Relaxed surfaces of CuNi7Ge2Si2 (Pm)

Miller indices refer to the conventional cell with roughly a = 5.0 Å, b = 3.8 Å, c = 7.1 Å, beta = 89.6°. A slab's termination, or an adsorbate's site, needn't be the most stable one. Unless it was free, the lattice is the bulk crystal's, which may come from another functional.

A (100) slab (2 Cu, 4 Ge, 14 Ni and 4 Si atoms), relaxed in r2SCAN with the first 12 atoms held:
24
Lattice="3.7775 0 0 0 7.1375 0 0 0 23.7291" pbc="T T F"
Ni 1.889 5.643 6.094
Ge 0 4.352 6.454
Ge 1.889 0.756 6.689
Ni 1.889 3.098 6.834
Ni 0 6.603 7.407
Ni 0 1.915 7.958
Ni 1.889 5.005 8.441
Ni 1.889 0.332 9.137
Si 1.889 2.709 9.107
Si 0 6.175 9.589
Ni 0 3.879 9.704
Cu 0 1.461 10.408
Ni 1.889 5.574 10.896
Ni 1.889 3.004 11.375
Ge 1.889 0.685 11.825
Ge 0 4.231 12.091
Ni 0 6.543 12.389
Ni 0 1.966 12.881
Ni 1.889 4.954 13.491
Ni 1.889 0.226 14.104
Si 1.889 2.568 14.448
Ni 0 3.803 14.548
Si 0 6.104 14.636
Cu 0 1.284 15.238

A (100) slab (2 Cu, 4 Ge, 14 Ni and 4 Si atoms), relaxed in r2SCAN with the first 12 atoms held:
24
Lattice="3.7775 0 0 0 7.1375 0 0 0 23.7291" pbc="T T F"
Cu 0 1.316 6.011
Si 0 6.137 6.627
Ni 0 3.835 6.719
Si 1.889 2.599 6.853
Ni 1.889 0.255 7.154
Ni 1.889 4.987 7.777
Ni 0 1.967 8.355
Ni 0 6.573 8.886
Ge 0 4.254 9.169
Ge 1.889 0.661 9.447
Ni 1.889 3.004 9.79
Ni 1.889 5.555 10.408
Cu 0 1.389 10.876
Ni 0 3.852 11.464
Si 0 6.122 11.738
Ni 1.889 0.335 12.21
Si 1.889 2.72 12.159
Ni 1.889 4.984 12.796
Ni 0 1.935 13.307
Ni 0 6.618 13.898
Ni 1.889 3.109 14.439
Ge 1.889 0.775 14.625
Ge 0 4.355 14.862
Ni 1.889 5.648 15.166

A (100) slab with H added as an adsorbate (4 Cu, 8 Ge, 1 H, 28 Ni and 8 Si atoms), relaxed in r2SCAN with the first 24 atoms held:
49
Lattice="-7.5549 0 0 -3.7775 -7.1375 0 0 0 23.7291" pbc="T T F"
Ni -5.666 -1.494 6.094
Ni -1.889 -1.494 6.094
Ge -7.555 -2.786 6.454
Ge -3.777 -2.786 6.454
Ge -9.444 -6.381 6.689
Ge -5.666 -6.381 6.689
Ni -9.444 -4.04 6.834
Ni -5.666 -4.04 6.834
Ni -7.555 -0.535 7.407
Ni -3.777 -0.535 7.407
Ni -7.555 -5.223 7.958
Ni -3.777 -5.223 7.958
Ni -5.666 -2.133 8.441
Ni -1.889 -2.133 8.441
Ni -9.444 -6.806 9.137
Ni -5.666 -6.806 9.137
Si -9.444 -4.428 9.107
Si -5.666 -4.428 9.107
Si -7.555 -0.962 9.589
Si -3.777 -0.962 9.589
Ni -7.555 -3.258 9.704
Ni -3.777 -3.258 9.704
Cu -7.555 -5.676 10.408
Cu -3.777 -5.676 10.408
Ni -5.651 -1.56 10.889
Ni -1.904 -1.56 10.889
Ni -9.443 -4.155 11.368
Ni -5.667 -4.155 11.368
Ge -9.419 -6.471 11.86
Ge -5.69 -6.471 11.86
Ge -7.555 -2.92 12.081
Ge -3.777 -2.932 12.103
Ni -7.555 -0.584 12.366
Ni -3.777 -0.651 12.507
Ni -7.555 -5.199 12.877
Ni -3.777 -5.155 12.929
Ni -5.69 -2.221 13.428
Ni -1.865 -2.221 13.428
Ni -9.444 -6.973 14.15
Ni -5.666 -6.973 14.15
Si -9.454 -4.602 14.469
Si -5.656 -4.602 14.469
Ni -7.555 -3.385 14.538
Ni -3.777 -3.345 14.627
Si -7.555 -1.092 14.614
Si -3.777 -1.065 14.766
Cu -7.555 -5.875 15.248
Cu -3.777 -5.892 15.261
H -3.777 -2.309 15.881

A (100) slab with H added as an adsorbate (4 Cu, 8 Ge, 1 H, 28 Ni and 8 Si atoms), relaxed in r2SCAN with the first 24 atoms held:
49
Lattice="-7.5549 0 0 -3.7775 -7.1375 0 0 0 23.7291" pbc="T T F"
Ni -5.666 -1.494 6.094
Ni -1.889 -1.494 6.094
Ge -7.555 -2.786 6.454
Ge -3.777 -2.786 6.454
Ge -9.444 -6.381 6.689
Ge -5.666 -6.381 6.689
Ni -9.444 -4.04 6.834
Ni -5.666 -4.04 6.834
Ni -7.555 -0.535 7.407
Ni -3.777 -0.535 7.407
Ni -7.555 -5.223 7.958
Ni -3.777 -5.223 7.958
Ni -5.666 -2.133 8.441
Ni -1.889 -2.133 8.441
Ni -9.444 -6.806 9.137
Ni -5.666 -6.806 9.137
Si -9.444 -4.428 9.107
Si -5.666 -4.428 9.107
Si -7.555 -0.962 9.589
Si -3.777 -0.962 9.589
Ni -7.555 -3.258 9.704
Ni -3.777 -3.258 9.704
Cu -7.555 -5.676 10.408
Cu -3.777 -5.676 10.408
Ni -5.665 -1.564 10.9
Ni -1.89 -1.564 10.9
Ni -9.445 -4.137 11.372
Ni -5.665 -4.137 11.372
Ge -9.443 -6.462 11.826
Ge -5.667 -6.462 11.826
Ge -7.555 -2.896 12.083
Ge -3.777 -2.906 12.109
Ni -7.555 -0.599 12.403
Ni -3.777 -0.594 12.427
Ni -7.555 -5.174 12.864
Ni -3.777 -5.156 12.894
Ni -5.627 -2.192 13.495
Ni -1.928 -2.192 13.495
Ni -9.466 -6.896 14.118
Ni -5.644 -6.896 14.118
Si -9.441 -4.553 14.347
Si -5.668 -4.553 14.347
Ni -7.555 -3.312 14.507
Si -3.777 -1.055 14.686
Si -7.555 -1.001 14.662
Ni -3.777 -3.365 14.754
Cu -7.555 -5.847 15.202
Cu -3.777 -5.781 15.337
H -3.777 -4.203 16.095

A (100) slab with H added as an adsorbate (4 Cu, 8 Ge, 1 H, 28 Ni and 8 Si atoms), relaxed in r2SCAN with the first 24 atoms held:
49
Lattice="-7.5549 0 0 -3.7775 -7.1375 0 0 0 23.7291" pbc="T T F"
Cu -7.555 -5.822 6.011
Cu -3.777 -5.822 6.011
Si -7.555 -1 6.627
Si -3.777 -1 6.627
Ni -7.555 -3.303 6.719
Ni -3.777 -3.303 6.719
Si -9.444 -4.539 6.853
Si -5.666 -4.539 6.853
Ni -9.444 -6.883 7.154
Ni -5.666 -6.883 7.154
Ni -5.666 -2.151 7.777
Ni -1.889 -2.151 7.777
Ni -7.555 -5.17 8.355
Ni -3.777 -5.17 8.355
Ni -7.555 -0.565 8.886
Ni -3.777 -0.565 8.886
Ge -7.555 -2.884 9.169
Ge -3.777 -2.884 9.169
Ge -9.444 -6.476 9.447
Ge -5.666 -6.476 9.447
Ni -9.444 -4.134 9.79
Ni -5.666 -4.134 9.79
Ni -5.666 -1.583 10.408
Ni -1.889 -1.583 10.408
Cu -7.546 -5.721 10.88
Cu -3.787 -5.721 10.88
Ni -7.555 -3.265 11.466
Ni -3.777 -3.265 11.466
Si -7.557 -0.994 11.704
Si -3.776 -0.994 11.704
Ni -9.444 -6.781 12.166
Ni -5.666 -6.785 12.212
Si -9.444 -4.389 12.17
Si -5.666 -4.395 12.16
Ni -5.666 -2.125 12.803
Ni -1.889 -2.114 12.817
Ni -7.553 -5.183 13.315
Ni -3.779 -5.183 13.315
Ni -7.56 -0.513 13.857
Ni -3.772 -0.513 13.857
Ni -9.444 -4.014 14.45
Ni -5.666 -4.008 14.451
Ge -5.666 -6.351 14.623
Ge -9.444 -6.346 14.565
Ge -7.569 -2.748 14.852
Ge -3.764 -2.748 14.852
Ni -5.666 -1.466 15.141
Ni -1.889 -1.453 15.217
H -1.889 -1.218 16.662
